Relaxed structures: amorphous Si78B22 oxynitride with 78% N

A learned potential made each cell by melting and quenching, and DFT then relaxed it at 0 K.

A cell of the glass, with its volume free (B9N45O12Si33), relaxed in r2SCAN+rVV10:
99
Lattice="10.1563 0 0 0 10.1563 0 0 0 10.1563" pbc="T T T"
N 8.997 4.02 0.116
O 4.176 6.247 0.265
Si 1.976 3.389 0.498
O 1.577 4.949 0.567
B 7.138 6.35 0.577
N 6.67 7.729 0.629
N 3.695 3.445 0.667
N 9.802 6.55 0.835
B 9.492 7.949 0.771
N 7.294 0.33 0.886
Si 6.024 1.444 0.899
N 0.765 2.59 1.432
B 8.248 4.293 1.372
N 4.467 0.913 1.453
N 7.363 5.428 1.683
Si 0.962 5.894 1.72
Si 7.299 8.975 1.683
N 1.277 9.143 1.747
Si 3.977 6.756 2.011
B 2.402 8.254 2.045
N 3.813 8.475 1.993
N 8.925 8.644 1.972
Si 4.275 2.54 2.065
N 6.016 2.657 2.202
N 2.259 6.839 2.21
N 8.583 3.377 2.432
Si 4.679 9.784 2.553
Si 0.076 3.35 2.831
N 4.946 5.89 2.922
N 6.235 9.146 2.98
N 0.628 4.957 3.127
Si 0.028 8.953 3.079
O 3.124 2.667 3.18
Si 6.524 5.689 3.297
Si 7.272 2.942 3.384
O 0.292 7.544 3.886
O 4.256 0.156 4.037
N 0.491 2.369 4.19
N 6.655 4.246 4.3
B 9.568 1.364 4.35
N 8.096 1.783 4.401
N 10.016 10.1 4.449
Si 2.207 2.591 4.53
Si 0.579 6.035 4.483
N 7.213 6.923 4.456
Si 6.331 8.421 4.533
O 2.495 3.959 5.269
N 4.827 7.988 5.333
N 2.243 9.067 5.324
Si 3.879 9.422 5.33
O 9.47 5.657 5.429
O 2.894 1.541 5.545
N 2.031 6.209 5.49
B 3.061 5.14 5.593
N 6.777 9.716 5.603
Si 7.268 1.252 5.807
Si 6.034 4.268 5.901
Si 8.058 6.347 5.894
Si 0.804 9.844 5.945
N 4.462 5.267 6.042
Si 2.001 7.684 6.304
N 6.114 2.533 6.493
B 3.675 1.379 6.676
Si 4.755 6.88 6.655
N 7.118 5.233 6.835
N 4.142 0.035 6.867
N 8.489 0.668 6.904
N 8.362 7.718 6.927
N 0.648 8.419 6.989
Si 7.685 9.266 6.963
N 0.762 1.068 7.134
N 3.29 7.643 7.545
B 9.583 1.129 7.733
N 3.631 2.225 7.846
Si 5.4 2.661 8.149
N 5.69 6.864 8.1
Si 9.704 7.71 8.054
B 6.591 5.583 8.249
Si 2.018 1.584 8.328
O 10.07 6.118 8.336
Si 3.612 9.376 8.278
N 7.132 9.363 8.552
N 5.596 4.301 8.737
O 3.057 5.176 8.665
N 9.145 1.394 9.122
Si 3.134 6.736 9.077
N 2.287 10.149 9.102
N 1.278 2.799 9.203
Si 6.129 8.142 9.19
N 6.205 1.74 9.35
Si 7.567 0.649 9.364
N 7.577 5.99 9.362
O 4.677 8.925 9.392
Si 9.203 5.586 9.627
N 9.811 8.624 9.607
Si 4.27 4.634 9.704
O 2.08 7.672 9.798
Si 9.943 2.59 10.081
Si 1.281 9.103 10.099

A cell of the glass, with its volume free (B9N43O13Si32), relaxed in r2SCAN+rVV10:
97
Lattice="10.3682 0 0 0 10.3682 0 0 0 10.3682" pbc="T T T"
Si 3.477 5.107 0.021
N 7.556 7.05 0.166
N 3.107 3.661 0.563
N 8.093 3.156 0.668
O 3.021 6.481 0.683
Si 9.522 4.114 0.924
N 0.41 2.989 0.984
N 5.385 8.846 1.017
Si 3.987 9.929 0.962
Si 6.912 9.704 1.08
B 0.303 1.559 1.321
Si 6.412 7.374 1.446
N 2.582 9.096 1.449
Si 5.537 1.977 1.503
N 6.845 0.89 1.638
Si 2.051 2.861 1.576
N 9.498 0.808 1.665
N 1.622 1.168 1.679
Si 8.186 1.871 1.86
Si 2.526 7.47 1.855
N 4.224 1.036 2.038
N 5.678 6.053 2.243
O 1 7.027 2.219
N 7.512 8.482 2.247
N 9.578 4.94 2.468
Si 1.889 10.146 2.621
N 5.402 3.146 2.788
O 0.464 9.457 3.035
N 3.66 7.413 3.148
B 4.623 6.387 3.227
Si 9.751 0.285 3.304
N 2.507 3.07 3.279
Si 0.193 6.094 3.253
Si 4.015 2.205 3.42
N 8.294 2.4 3.396
Si 6.004 4.656 3.38
Si 8.91 3.863 3.746
Si 8.037 8.421 3.816
O 1.375 5.369 4.121
N 2.829 10.068 4.079
N 7.529 4.861 4.182
N 8.502 9.961 4.25
N 4.746 5.455 4.298
O 0.246 1.156 4.394
Si 1.52 3.789 4.525
N 9.498 7.002 4.479
Si 3.31 8.448 4.45
N 10.216 3.469 4.856
N 7.037 7.671 4.986
N 4.224 1.782 5.133
B 9.945 2.068 5.197
Si 7.892 6.182 5.186
N 1.885 7.821 5.161
Si 3.68 0.205 5.511
N 4.627 9.092 5.472
B 4.369 5.465 5.673
Si 0.27 7.811 5.731
O 2.349 3.53 5.913
Si 8.727 10.195 5.938
Si 6.112 8.579 6.184
N 9.172 1.459 6.272
Si 3.847 2.993 6.324
B 2.207 6.944 6.25
O 9.923 9.132 6.28
N 4.912 4.358 6.412
N 3.533 6.409 6.438
N 7.659 5.724 6.794
N 7.304 9.756 6.785
O 3.027 0.196 7.04
N 0.963 6.947 7.106
O 8.747 3.595 7.226
B 8.621 2.224 7.362
B 7.738 4.467 7.489
N 5.853 7.464 7.525
B 7.228 6.848 7.642
N 4.121 2.71 8.008
Si 4.229 6.927 7.957
Si 5.086 4.176 8.107
O 5.542 0.463 8.206
Si 7.115 0.13 8.341
N 8.261 7.438 8.398
N 7.919 1.657 8.493
N 6.764 4.129 8.527
Si 1.23 7.864 8.549
Si 2.787 9.773 8.488
N 3.054 8.035 8.57
O 1.159 9.522 8.597
N 4.324 5.481 8.983
Si 4.597 1.481 9.072
B 7.606 8.129 9.54
Si 7.189 2.834 9.599
Si 9.092 6.624 9.711
O 0.205 7.37 9.729
N 3.562 0.293 9.763
N 7.427 9.517 9.752
O 9.529 5.106 10
N 5.63 2.313 10.183

A cell of the glass, with its volume free (B9N45O12Si33), relaxed in r2SCAN+rVV10:
99
Lattice="10.2555 0 0 0 10.2555 0 0 0 10.2555" pbc="T T T"
Si 5.966 4.477 0.043
N 4.575 0.75 0.125
O 1.4 2.122 0.284
N 9.271 5.036 0.276
N 5 8.446 0.254
Si 3.025 5.464 0.44
O 2.757 7.078 0.423
Si 0.432 3.473 0.464
Si 3.278 8.652 0.561
Si 6.055 9.884 0.551
N 6.021 2.958 0.837
N 9.713 9.321 1.037
N 6.537 5.8 1.051
O 7.135 8.372 1.249
Si 5.809 7.321 1.3
Si 4.912 1.7 1.6
Si 8.243 5.591 1.643
Si 7.235 2.817 2.034
Si 8.692 8.292 1.97
N 8.683 1.854 2.145
N 3.229 5.021 2.106
N 5.944 0.232 2.213
Si 9.469 0.341 2.206
N 0.658 3.599 2.209
O 3.164 9.09 2.162
N 9.05 6.783 2.392
N 3.466 2.269 2.458
N 8.106 4.178 2.545
Si 2.334 3.626 2.629
N 4.766 7.285 2.739
O 0.636 0.736 2.895
Si 9.45 3.209 3.022
O 6.046 2.497 3.128
B 4.036 8.571 3.063
N 8.528 9.526 3.135
Si 3.951 5.941 3.415
Si 6.999 9.903 3.683
Si 3.295 2.073 4.162
Si 0.986 0.172 4.387
N 2.337 3.483 4.407
N 4.264 9.122 4.365
N 0.73 8.772 4.521
N 2.576 6.294 4.596
N 2.549 0.65 4.703
Si 6.216 2.113 4.712
N 9.343 3.21 4.745
N 4.63 4.907 4.686
B 3.88 0.184 4.806
N 6.634 8.493 4.772
N 7.348 0.885 4.879
N 4.668 1.46 5.008
B 5.285 8.412 5.101
N 6.756 3.628 5.256
Si 3.011 4.768 5.326
Si 1.625 7.522 5.315
N 0.029 1.064 5.512
B 8.186 3.752 5.5
B 9.94 8.393 5.457
B 0.004 2.499 5.642
B 5.71 4.594 5.605
Si 8.694 0.575 5.965
N 0.1 7.125 6.033
N 8.885 9.128 6.079
O 4.971 7.782 6.276
Si 7.401 8.322 6.385
O 2.416 8.344 6.486
N 8.536 4.377 6.702
N 0.533 3.206 6.837
N 3.075 4.346 7.033
N 5.701 5.114 6.99
B 9.875 4.316 7.198
N 7.888 6.926 7.326
Si 3.773 8.185 7.308
O 6.586 9.364 7.346
N 8.194 1.299 7.456
Si 2.094 3.049 7.507
Si 7.32 5.266 7.587
Si 9.647 6.928 7.553
O 5.423 1.444 7.872
Si 6.779 0.546 8.042
Si 4.282 5.284 7.969
N 10.201 5.383 8.043
O 3.669 6.789 8.116
O 3.998 9.573 8.089
N 2.654 1.677 8.32
Si 4.172 0.839 8.718
N 0.019 0.322 9.017
Si 8.827 1.228 9.092
N 7.241 4.435 9.094
N 0.024 7.543 9.133
Si 1.559 0.898 9.506
Si 0.259 5.865 9.623
N 7.316 0.37 9.679
N 9.262 2.836 9.718
B 8.524 4.058 9.676
N 4.389 4.88 9.661
Si 0.326 9.076 9.861
N 2.029 9.559 10.02
N 1.543 4.793 10.106

A cell of the glass, with its volume free (B10N44O13Si32), relaxed in r2SCAN+rVV10:
99
Lattice="10.2025 0 0 0 10.2025 0 0 0 10.2025" pbc="T T T"
Si 7.779 2.087 0.003
N 6.077 4.372 0.219
N 9.122 1.072 0.262
N 1.396 1.683 0.296
B 2.845 1.733 0.336
N 6.061 1.755 0.281
Si 0.607 7.765 0.394
N 5.117 6.882 0.478
Si 6.502 5.977 0.693
O 7.128 9.318 0.841
Si 0.01 2.689 0.921
N 3.579 2.817 1.027
Si 2.385 4.143 0.987
Si 5.313 3.129 1.149
Si 3.422 7.067 1.237
N 9.305 7.985 1.158
N 8.379 3.017 1.412
O 3.294 5.399 1.368
O 1.683 7.199 1.388
N 0.96 3.819 1.845
N 7.549 5.92 2.139
O 5.211 9.763 2.333
Si 6.847 9.751 2.376
Si 7.7 4.268 2.514
N 6.085 3.481 2.732
Si 8.562 7.3 2.676
N 3.889 7.665 2.781
Si 8.64 2.106 2.977
N 2.331 0.28 3.055
N 0.047 1.784 3.071
B 4.704 8.768 3.115
N 7.276 1.047 3.164
B 3.324 1.045 3.314
N 7.387 8.425 3.344
Si 0.489 3.661 3.512
N 8.827 3.743 3.701
Si 5.99 2.094 3.751
O 10.181 9.522 3.776
Si 0.946 0.63 3.943
N 4.313 1.746 3.905
O 1.173 5.152 3.902
N 9.708 7.152 3.962
B 0.463 8.303 3.998
Si 3.488 7.656 4.467
N 1.767 7.838 4.497
N 4.918 8.741 4.596
O 1.414 3.063 4.754
Si 0.828 6.393 4.775
Si 6.582 8.236 4.865
B 4.425 1.833 5.365
N 5.912 1.997 5.508
N 6.507 6.635 5.604
N 1.156 0.814 5.701
N 3.912 6.566 5.766
Si 1.679 2.505 6.233
N 7.153 9.329 6.18
O 8.227 3.988 6.269
N 3.446 2.009 6.366
B 5.236 6.876 6.414
Si 6.728 0.905 6.484
Si 7.547 5.475 6.483
N 1.108 6.202 6.512
N 8.412 1.202 6.702
N 10.075 8.673 6.72
Si 2.792 5.809 6.784
Si 1.107 9.86 6.902
N 2.811 4.08 7.095
Si 8.782 9.742 7.193
Si 8.83 2.806 7.309
B 3.87 3.056 7.266
N 8.646 6.394 7.445
N 0.415 3.011 7.492
Si 10.189 7.103 7.482
N 5.312 7.692 7.695
O 2.436 9.375 7.707
Si 6.415 8.986 7.776
N 5.777 0.378 7.883
N 6.6 5.289 7.905
O 0.199 0.38 8.169
N 4.885 2.947 8.283
N 3.491 5.905 8.373
B 2.83 4.657 8.528
B 7.658 6.179 8.49
N 7.984 9.059 8.589
N 7.691 2.866 8.66
B 0.744 3.566 8.834
Si 6.275 3.886 8.763
Si 5.068 1.367 9.084
Si 4.443 7.117 9.115
O 0.419 7.177 9.073
Si 2.752 9.49 9.321
N 1.972 4.108 9.455
N 3.535 0.771 9.665
O 9.921 3.591 9.729
Si 0.329 0.593 9.798
N 7.56 6.737 9.769
N 3.321 8.105 9.919
O 1.165 9.369 10.133
Si 8.068 8.335 10.158

A cell of the glass, with its volume free (B9N45O12Si33), relaxed in r2SCAN+rVV10:
99
Lattice="10.2868 0 0 0 10.2868 0 0 0 10.2868" pbc="T T T"
N 1.793 3.494 0.072
Si 1.818 1.792 0.19
Si 8.843 7.231 0.207
O 7.936 0.795 0.412
Si 6.243 0.805 0.481
N 2.302 8.767 0.608
Si 9.451 0.586 0.77
Si 5.788 3.71 0.784
N 7.415 7.865 1.018
N 10.194 7.341 1.319
N 2.366 5.834 1.417
Si 1.696 7.524 1.429
Si 1.28 4.431 1.474
N 7.332 3.233 1.625
N 9.846 4.918 1.586
O 1.862 1.338 1.733
N 6.044 1.116 2.201
N 4.758 4.137 2.155
B 10.116 6.209 2.244
O 9.778 0.283 2.308
Si 8.346 4.455 2.281
Si 3.941 5.675 2.274
N 4.912 7.173 2.355
Si 6.666 7.202 2.427
O 7.388 5.756 2.46
B 6.957 2.204 2.585
O 4.065 9.827 2.813
N 1.36 3.551 2.988
N 2.196 7.916 3.063
Si 2.019 1.98 3.219
Si 3.837 8.293 3.192
Si 4.784 0.85 3.352
N 3.659 2.16 3.602
N 0.311 6.128 3.6
Si 4.347 3.763 3.82
N 8.992 4.065 3.818
O 7.353 7.97 3.751
N 7.337 2.283 3.96
N 3.672 5.329 4.02
Si 10.126 10.255 3.96
Si 0.355 4.476 4.055
Si 1.194 7.417 4.326
N 1.275 0.895 4.393
B 8.565 2.893 4.393
N 10.206 8.579 4.438
O 4.095 8.04 4.772
Si 8.48 8.536 4.797
N 8.529 10.251 4.777
N 5.397 0.707 4.954
Si 6.281 2.12 5.28
N 5.32 3.52 5.266
Si 3.884 6.463 5.319
N 9.407 2.261 5.366
N 0.856 4.3 5.688
O 5.653 6.486 5.652
N 2.085 6.823 5.748
B 1.779 0.838 5.841
Si 8.512 1.017 6.105
N 2.868 10.192 6.243
Si 4.636 0.045 6.319
N 8.066 7.964 6.415
Si 0.08 3.019 6.501
Si 6.35 7.55 6.64
N 7.262 2.131 6.692
Si 1.238 5.671 6.67
Si 5.295 4.165 6.824
O 4.017 5.313 6.759
N 5.661 9.089 6.863
N 1.078 1.634 6.953
B 7.745 3.399 7.348
O 10.113 6.214 7.306
B 2.587 9.392 7.414
N 9.133 0.151 7.477
O 4.88 1.004 7.631
N 6.788 4.491 7.588
N 9.178 3.647 7.693
B 3.313 4.435 7.681
Si 8.628 8.862 7.758
N 4.173 3.393 7.962
N 2.021 4.791 8.002
Si 0.396 0.58 8.171
N 1.355 9.485 8.207
N 6.08 7.165 8.319
N 3.587 8.829 8.367
Si 9.458 5.208 8.457
Si 5.264 8.706 8.524
Si 4.337 1.919 8.843
Si 6.63 5.66 8.998
B 1.477 4.434 9.276
N 8.305 5.927 9.435
N 8.555 8.627 9.424
N 2.996 1.026 9.549
O 0.371 5.162 9.54
Si 2.557 9.527 9.529
N 0.268 1.088 9.893
N 6.04 9.562 9.884
N 5.508 2.19 10.088
N 5.686 5.079 10.181
B 7.219 8.742 10.216

A cell of the glass, with its volume free (B9N43O13Si32), relaxed in r2SCAN+rVV10:
97
Lattice="10.1559 0 0 0 10.1559 0 0 0 10.1559" pbc="T T T"
B 2.175 6.485 0.226
Si 9.066 2.791 0.513
N 8.028 6.751 0.782
Si 4.91 0.445 0.863
N 8.245 9.613 1.08
Si 3.166 2.877 1.172
N 9.558 4.26 1.255
N 5.035 6.375 1.336
O 1.267 0.16 1.424
O 6.843 4.379 1.373
N 4.088 9.126 1.37
N 1.984 7.026 1.522
B 7.73 0.706 1.617
N 3.638 1.344 1.635
O 4.414 3.789 1.573
Si 8.181 5.248 1.619
N 6.287 0.83 1.8
N 8.631 1.824 1.905
O 1.873 3.557 1.937
Si 7.873 8.125 1.861
Si 2.783 10.094 1.988
Si 5.449 4.888 2.076
Si 4.871 7.838 2.148
O 6.388 8.304 2.472
Si 0.495 4.114 2.635
B 9.534 1.656 3.046
Si 1.458 6.996 3.048
O 8.132 5.524 3.233
N 8.736 8.054 3.337
Si 6.025 1.124 3.483
N 0.477 5.672 3.473
N 9.873 0.312 3.58
O 6.103 2.745 3.626
N 2.577 9.828 3.613
N -0.001 2.823 3.714
N 5.4 5.018 3.787
N 4.281 7.652 3.762
Si 9.146 6.53 4.033
N 7.465 0.699 4.245
Si 8.576 9.548 4.209
B 5.315 3.643 4.271
Si 1.099 9.898 4.376
N 1.066 8.019 4.463
N 4.843 0.421 4.585
Si 3.833 9.146 4.573
Si 4.56 6.226 4.686
O 3.152 5.381 4.953
N 4.472 3.117 5.288
Si 0.305 2.432 5.389
N 1.153 0.892 5.672
N 8.779 6.779 5.67
Si 7.746 1.013 5.943
Si 4.776 1.528 5.952
Si 3.204 4.079 5.959
Si 1.715 7.636 6.042
N 8.494 9.565 5.971
N 1.78 3.107 6.072
N 3.291 8.382 6.071
B 2.176 1.687 6.308
N 8.886 2.377 6.348
N 5.189 6.636 6.26
O 1.493 6.088 6.589
B 4.695 8.046 6.701
N 6.29 1.36 6.811
Si 9.002 8.189 6.787
N 3.416 1.34 7.012
Si 8.204 5.917 6.977
O 6.99 4.724 7.073
N 0.544 8.38 7.093
N 5.458 8.962 7.325
N 3.978 4.465 7.498
Si 5.374 5.47 7.492
Si 8.472 3.491 7.647
N 9.397 4.923 7.65
Si 0.812 5.641 8.02
N 8.052 7.277 7.99
Si 6.033 0.145 8.086
O 1.443 4.284 8.577
Si 3.326 1.096 8.741
Si 1.144 8.514 8.678
N 7.678 0.285 8.851
Si 3.022 4.22 8.902
N 2.053 10.056 9.028
B 8.532 1.427 9.07
N 5.721 6.064 9.088
N 8.044 2.848 9.154
N 1.348 6.867 9.166
N 4.919 0.678 9.318
Si 7.131 7.068 9.439
N 3.061 2.661 9.607
O 10.07 9.025 9.617
N 9.84 1.529 9.721
O 6.617 8.569 9.814
N 3.314 5.583 9.917
B 7.638 9.521 9.937
Si 0.695 0.226 10.08
B 4.661 6.04 10.127
